Relaxed structures from a DFT study of B on Ga's site next to interstitial H in GaN (P63mc)

They can include metastable forms, forms that only their symmetry keeps from distorting, and reference structures, such as a clean host or a free molecule. Many lattices were held, and may come from another functional. Learned potentials proposed many of the starting structures, and made any amorphous part.

A supercell with the defect (1 B, 35 Ga, 1 H and 36 N atoms, charge +1), relaxed in r2SCAN:
73
Lattice="-7.9599 2.7574 5.1846 7.9599 -2.7574 5.1846 4.7759 8.2721 5.1846" pbc="T T T"
N 0.005 1.819 1.925
Ga -1.593 0.919 2.604
Ga 1.602 0.93 2.583
N 1.629 0.941 4.539
N 4.8 0.92 4.509
N -3.192 3.668 4.532
N 3.191 3.698 4.504
N 6.33 -1.853 4.562
N -1.568 0.92 4.573
N 0.003 3.624 4.581
Ga 3.233 1.869 5.106
Ga 4.756 -0.907 5.19
Ga -3.175 1.832 5.189
Ga 0.046 1.786 5.243
Ga 6.385 1.835 5.178
Ga -1.583 4.582 5.189
Ga 1.588 4.588 5.177
Ga 4.781 4.593 5.185
Ga 3.16 7.339 5.212
N 3.393 1.969 7.046
N 4.764 -0.904 7.146
N -3.163 1.829 7.141
N 6.422 1.841 7.137
N -1.54 4.548 7.14
N -4.781 4.586 7.054
N 1.586 4.595 7.134
N 4.808 4.636 7.139
N 6.375 7.382 7.109
N 7.96 4.616 7.152
N -0.029 7.421 7.152
N 3.175 7.352 7.161
N 0.179 1.624 7.279
H 2.556 1.491 7.351
Ga -3.171 3.676 7.741
Ga -4.766 6.434 7.735
Ga -1.627 0.868 7.808
Ga 4.857 0.921 7.775
Ga 7.984 0.893 7.789
Ga 0.056 3.604 7.804
Ga 6.381 3.682 7.78
Ga 9.527 3.666 7.792
Ga 3.215 3.765 7.772
Ga -1.571 6.415 7.782
Ga 1.562 6.456 7.78
Ga 4.793 6.466 7.79
Ga 7.948 6.452 7.794
Ga -0.035 9.274 7.814
B 1.096 0.631 7.985
N 1.474 0.853 9.446
N 0.01 3.659 9.736
N 3.177 3.678 9.714
N 6.37 3.663 9.734
N 9.527 3.677 9.746
N -1.587 6.431 9.733
N 1.579 6.432 9.732
N -3.207 9.183 9.74
N -0.001 9.2 9.747
N 4.79 6.452 9.759
N 7.915 6.467 9.771
Ga -0.031 1.826 10.343
Ga 3.15 1.82 10.263
Ga -1.608 10.095 10.344
Ga 1.587 4.596 10.374
Ga 4.787 4.592 10.362
Ga 7.941 4.613 10.383
Ga 3.169 7.341 10.373
Ga -0.004 7.356 10.381
Ga 6.344 7.419 10.432
N 1.594 4.59 12.324
N 4.805 4.599 12.313
N 3.156 7.327 12.327
N 6.274 7.612 12.466
Ga 4.725 6.414 12.987

A supercell with the defect (1 B, 35 Ga, 1 H and 36 N atoms, charge +1), relaxed in HSE06:
73
Lattice="-7.9599 2.7574 5.1846 7.9599 -2.7574 5.1846 4.7759 8.2721 5.1846" pbc="T T T"
N 0.006 1.82 1.925
Ga -1.592 0.919 2.603
Ga 1.602 0.929 2.58
N 1.629 0.941 4.538
N 4.8 0.92 4.51
N -3.191 3.668 4.532
N 3.191 3.697 4.505
N 6.329 -1.854 4.563
N -1.569 0.92 4.574
N 0.004 3.624 4.582
Ga 3.234 1.869 5.105
Ga 4.755 -0.908 5.189
Ga -3.175 1.832 5.188
Ga 0.046 1.785 5.239
Ga 6.385 1.836 5.178
Ga -1.582 4.582 5.189
Ga 1.589 4.588 5.178
Ga 4.781 4.593 5.184
Ga 3.159 7.339 5.211
N 3.395 1.97 7.045
N 4.764 -0.903 7.147
N -3.163 1.829 7.142
N 6.422 1.842 7.137
N -1.54 4.549 7.141
N -4.78 4.586 7.056
N 1.588 4.594 7.135
N 4.809 4.637 7.14
N 6.374 7.381 7.109
N 7.959 4.615 7.152
N -0.029 7.42 7.154
N 3.175 7.352 7.161
H 2.559 1.493 7.349
N 0.178 1.623 7.281
Ga -3.169 3.675 7.742
Ga -4.767 6.434 7.736
Ga -1.629 0.866 7.809
Ga 4.858 0.922 7.773
Ga 7.984 0.893 7.787
Ga 0.057 3.607 7.805
Ga 6.381 3.682 7.781
Ga 9.526 3.665 7.791
Ga 3.218 3.764 7.77
Ga -1.572 6.418 7.782
Ga 1.564 6.455 7.781
Ga 4.792 6.465 7.788
Ga 7.948 6.452 7.792
Ga -0.033 9.274 7.815
B 1.091 0.629 7.987
N 1.471 0.851 9.447
N 0.01 3.66 9.736
N 3.177 3.678 9.713
N 6.37 3.664 9.736
N 9.527 3.676 9.747
N -1.587 6.431 9.734
N 1.58 6.432 9.733
N -3.209 9.182 9.741
N -0.001 9.2 9.748
N 4.789 6.452 9.759
N 7.916 6.467 9.771
Ga -0.034 1.826 10.341
Ga 3.156 1.823 10.265
Ga -1.61 10.093 10.342
Ga 1.587 4.596 10.373
Ga 4.787 4.594 10.362
Ga 7.941 4.613 10.383
Ga 3.17 7.342 10.373
Ga -0.004 7.356 10.381
Ga 6.344 7.42 10.428
N 1.594 4.59 12.324
N 4.803 4.6 12.314
N 3.155 7.327 12.329
N 6.272 7.612 12.468
Ga 4.722 6.415 12.988

A supercell with the defect (1 B, 35 Ga, 1 H and 36 N atoms, charge +1), relaxed in PBEsol:
73
Lattice="-7.9599 2.7574 5.1846 7.9599 -2.7574 5.1846 4.7759 8.2721 5.1846" pbc="T T T"
N 0.006 1.82 1.925
Ga -1.592 0.919 2.604
Ga 1.603 0.93 2.583
N 1.628 0.941 4.538
N 4.799 0.92 4.509
N -3.192 3.668 4.532
N 3.191 3.698 4.504
N 6.33 -1.853 4.562
N -1.569 0.92 4.572
N 0.003 3.624 4.58
Ga 3.232 1.868 5.109
Ga 4.755 -0.908 5.19
Ga -3.175 1.832 5.188
Ga 0.045 1.786 5.242
Ga 6.384 1.835 5.179
Ga -1.583 4.582 5.189
Ga 1.588 4.588 5.178
Ga 4.781 4.593 5.184
Ga 3.161 7.34 5.211
N 3.392 1.968 7.047
N 4.764 -0.904 7.145
N -3.163 1.829 7.141
N 6.422 1.842 7.136
N -1.54 4.549 7.14
N -4.78 4.587 7.056
N 1.586 4.595 7.134
N 4.809 4.636 7.139
N 6.376 7.382 7.109
N 7.96 4.616 7.152
N -0.028 7.42 7.152
N 3.176 7.352 7.161
N 0.181 1.627 7.277
H 2.542 1.484 7.361
Ga -3.17 3.676 7.742
Ga -4.766 6.435 7.736
Ga -1.627 0.868 7.809
Ga 4.856 0.922 7.774
Ga 7.984 0.893 7.788
Ga 0.056 3.606 7.804
Ga 6.382 3.682 7.781
Ga 9.527 3.666 7.792
Ga 3.216 3.764 7.771
Ga -1.57 6.416 7.782
Ga 1.564 6.456 7.781
Ga 4.794 6.465 7.789
Ga 7.949 6.452 7.794
Ga -0.034 9.273 7.814
B 1.096 0.632 7.984
N 1.473 0.852 9.447
N 0.009 3.661 9.736
N 3.177 3.678 9.713
N 6.37 3.663 9.734
N 9.528 3.677 9.746
N -1.587 6.431 9.733
N 1.58 6.432 9.732
N -3.206 9.183 9.74
N -0.001 9.199 9.747
N 4.789 6.451 9.758
N 7.915 6.466 9.77
Ga -0.031 1.827 10.343
Ga 3.152 1.821 10.266
Ga -1.607 10.095 10.344
Ga 1.586 4.596 10.374
Ga 4.787 4.592 10.362
Ga 7.942 4.612 10.383
Ga 3.17 7.341 10.372
Ga -0.004 7.356 10.382
Ga 6.343 7.418 10.431
N 1.594 4.59 12.324
N 4.805 4.599 12.313
N 3.157 7.328 12.326
N 6.276 7.612 12.464
Ga 4.725 6.414 12.988

A supercell with the defect (1 B, 35 Ga, 1 H and 36 N atoms, charge +1), relaxed in RPBE:
73
Lattice="-7.9599 2.7574 5.1846 7.9599 -2.7574 5.1846 4.7759 8.2721 5.1846" pbc="T T T"
N 0.006 1.819 1.924
Ga -1.592 0.919 2.604
Ga 1.603 0.931 2.584
N 1.628 0.94 4.537
N 4.797 0.92 4.51
N -3.194 3.668 4.533
N 3.19 3.698 4.504
N 6.332 -1.853 4.562
N -1.567 0.92 4.573
N 0.001 3.622 4.582
Ga 3.229 1.867 5.111
Ga 4.756 -0.908 5.189
Ga -3.175 1.832 5.189
Ga 0.046 1.785 5.246
Ga 6.383 1.834 5.179
Ga -1.585 4.581 5.189
Ga 1.587 4.588 5.176
Ga 4.781 4.593 5.184
Ga 3.162 7.339 5.211
N 4.764 -0.906 7.145
N -3.16 1.83 7.142
N 6.419 1.841 7.137
N 3.378 1.962 7.054
N -1.539 4.547 7.14
N -4.78 4.587 7.052
N 1.583 4.597 7.133
N 4.808 4.635 7.139
N 6.377 7.383 7.108
N 7.96 4.617 7.152
N -0.03 7.424 7.152
N 3.176 7.351 7.162
N 0.19 1.627 7.277
H 2.536 1.483 7.365
Ga -3.171 3.678 7.741
Ga -4.765 6.434 7.735
Ga -1.622 0.87 7.807
Ga 4.853 0.92 7.775
Ga 7.983 0.891 7.79
Ga 0.056 3.601 7.802
Ga 6.381 3.681 7.781
Ga 9.528 3.667 7.792
Ga 3.212 3.764 7.772
Ga -1.569 6.414 7.782
Ga 1.561 6.457 7.78
Ga 4.795 6.466 7.79
Ga 7.95 6.453 7.795
Ga -0.037 9.276 7.812
B 1.103 0.635 7.983
N 1.48 0.856 9.441
N 0.009 3.66 9.735
N 3.175 3.678 9.715
N 6.37 3.662 9.734
N 9.528 3.678 9.746
N -1.587 6.43 9.733
N 1.579 6.432 9.731
N -3.205 9.184 9.74
N 0 9.199 9.747
N 4.791 6.45 9.759
N 7.915 6.467 9.771
Ga -0.028 1.826 10.343
Ga 3.146 1.819 10.261
Ga -1.606 10.098 10.344
Ga 1.585 4.597 10.375
Ga 4.786 4.591 10.361
Ga 7.941 4.613 10.382
Ga 3.17 7.341 10.371
Ga -0.004 7.356 10.382
Ga 6.344 7.419 10.434
N 1.593 4.59 12.325
N 4.808 4.599 12.313
N 3.159 7.327 12.325
N 6.281 7.619 12.464
Ga 4.73 6.415 12.986
